Relaxed structures: AgCu2GaTe4

Biaxial strain was applied to AgCu2GaTe4 in the (001) plane. Positive strain is tensile. The atoms and the rest of the lattice relaxed, so that the only stress is the imposed one.

AgCu2GaTe4 (I-42m), -1% biaxial strain in the (001) plane, relaxed in r2SCAN (VASP):
{"group": "I-42m", "cell": {"a": 6.038, "c": 12.023}, "sites": [["Ag", "2a", 0, 0, 0], ["Cu", "4d", 0, 0.5, 0.25], ["Ga", "2b", 0, 0, 0.5], ["Te", "8i", 0.2434, 0.2434, 0.6344]]}

AgCu2GaTe4 (I-42m), -1% biaxial strain in the (001) plane, relaxed in PBEsol (GPAW):
{"group": "I-42m", "cell": {"a": 5.97, "c": 11.966}, "sites": [["Ag", "2a", 0, 0, 0], ["Cu", "4d", 0, 0.5, 0.25], ["Ga", "2b", 0, 0, 0.5], ["Te", "8i", 0.2461, 0.2461, 0.635]]}

AgCu2GaTe4 (I-42m), +1% biaxial strain in the (001) plane, relaxed in r2SCAN (VASP):
{"group": "I-42m", "cell": {"a": 6.16, "c": 11.666}, "sites": [["Ag", "2a", 0, 0, 0], ["Cu", "4d", 0, 0.5, 0.25], ["Ga", "2b", 0, 0, 0.5], ["Te", "8i", 0.243, 0.243, 0.6349]]}

AgCu2GaTe4 (I-42m), +1% biaxial strain in the (001) plane, relaxed in PBEsol (GPAW):
{"group": "I-42m", "cell": {"a": 6.091, "c": 11.599}, "sites": [["Ag", "2a", 0, 0, 0], ["Cu", "4d", 0, 0.5, 0.25], ["Ga", "2b", 0, 0, 0.5], ["Te", "8i", 0.2458, 0.2458, 0.6355]]}

AgCu2GaTe4 (I-42m), +2% biaxial strain in the (001) plane, relaxed in r2SCAN (VASP):
{"group": "I-42m", "cell": {"a": 6.221, "c": 11.5}, "sites": [["Ag", "2a", 0, 0, 0], ["Cu", "4d", 0, 0.5, 0.25], ["Ga", "2b", 0, 0, 0.5], ["Te", "8i", 0.2427, 0.2427, 0.6351]]}

AgCu2GaTe4 (I-42m), +2% biaxial strain in the (001) plane, relaxed in PBEsol (GPAW):
{"group": "I-42m", "cell": {"a": 6.151, "c": 11.428}, "sites": [["Ag", "2a", 0, 0, 0], ["Cu", "4d", 0, 0.5, 0.25], ["Ga", "2b", 0, 0, 0.5], ["Te", "8i", 0.2456, 0.2456, 0.6357]]}

AgCu2GaTe4 (I-42m), +2% biaxial strain in the (001) plane, other dimensions held, relaxed in r2SCAN (VASP):
{"group": "I-42m", "cell": {"a": 6.221, "c": 11.839}, "sites": [["Ag", "2a", 0, 0, 0], ["Cu", "4d", 0, 0.5, 0.25], ["Ga", "2b", 0, 0, 0.5], ["Te", "8i", 0.2426, 0.2426, 0.6347]]}

AgCu2GaTe4 (I-42m), +2% biaxial strain in the (001) plane, other dimensions held, relaxed in PBEsol (GPAW):
{"group": "I-42m", "cell": {"a": 6.151, "c": 11.777}, "sites": [["Ag", "2a", 0, 0, 0], ["Cu", "4d", 0, 0.5, 0.25], ["Ga", "2b", 0, 0, 0.5], ["Te", "8i", 0.2456, 0.2456, 0.6354]]}
